ZnInPTe (R3m)

ZnInPTe was modelled from ZnInAsTe (R3m; itself a constructed crystal) by replacing As by P.

Method
r2SCAN: meta-GGA DFT (VASP), gave the structure
HSE06: hybrid DFT (VASP), at the r2SCAN geometry
PBEsol: plane-wave DFT (VASP), relaxed for itself

Computing times, on virtual CPUs of a shared Intel Xeon server
Method | k-points | One run
r2SCAN (VASP) | 11×11×11 | not given
r2SCAN (GPAW) | 11×11×11 | 7.2 min on 6 CPUs
PBEsol (VASP) | 11×11×11 | not given
HSE06 (VASP) | 10×10×10 | not given
RPA@r2SCAN (VASP) | n/a | not given
One run is the wall time to compute the 4-atom cell from scratch, at fixed geometry with those k-points, plus any analysis of its bands, orbitals and charges, which differs between methods. HSE06 (VASP) takes its exact exchange from every second k-point along each axis. The RPA's time for a cell covers about twenty starts of its program, on the primitive cell and several k-meshes, which count as one run.

Spin-orbit coupling is left out of the properties listed below, though the crystal holds Te. The formation energy's elemental references include orthorhombic P.

Structure
The crystal is trigonal (R3m). Its primitive cell in POSCAR format:
ZnInPTe
1.0
-2.1196 3.6712 0
2.1196 3.6712 0
-2.1196 -1.2237 -6.9584
Zn P In Te
1 1 1 1
Direct
0.9969 0.0062 0.0093
0.8849 0.2302 0.3453
0.5151 0.9699 0.4548
0.378 0.2441 0.8661

Zn has 1 P at 2.34 and 3 Te at 2.64 Å; In has 3 P at 2.56 and 1 Te at 2.86 Å.

Properties
Band gap (eV): r2SCAN gives 0.90, HSE06 gives 1.29, PBEsol gives 0.48
Formation energy (eV/atom): r2SCAN gives −0.462, PBEsol gives −0.297
Volume per atom (Å³): r2SCAN gives 27.07, PBEsol gives 26.62
Harmonic-mean electron mass (m_e): r2SCAN gives 0.087, PBEsol gives 0.055
Harmonic-mean hole mass (m_e): r2SCAN gives 0.19, PBEsol gives 0.14

In r2SCAN the gap is direct; the valence edge is mainly Te p and P p; the conduction edge is mainly In s and P s.

Stability
At 0 K, the machine-learned potential PET-OMAD-S finds no imaginary vibration in a supercell of 16 atoms. The RPA's numerical error is about 5 meV per atom in a crystal with a clear gap and 15 in one without, or at times three times that, so it doesn't resolve smaller differences. In RPA@r2SCAN (VASP), at the r2SCAN geometry, this crystal's formation energy from the elements is −0.447 eV/atom.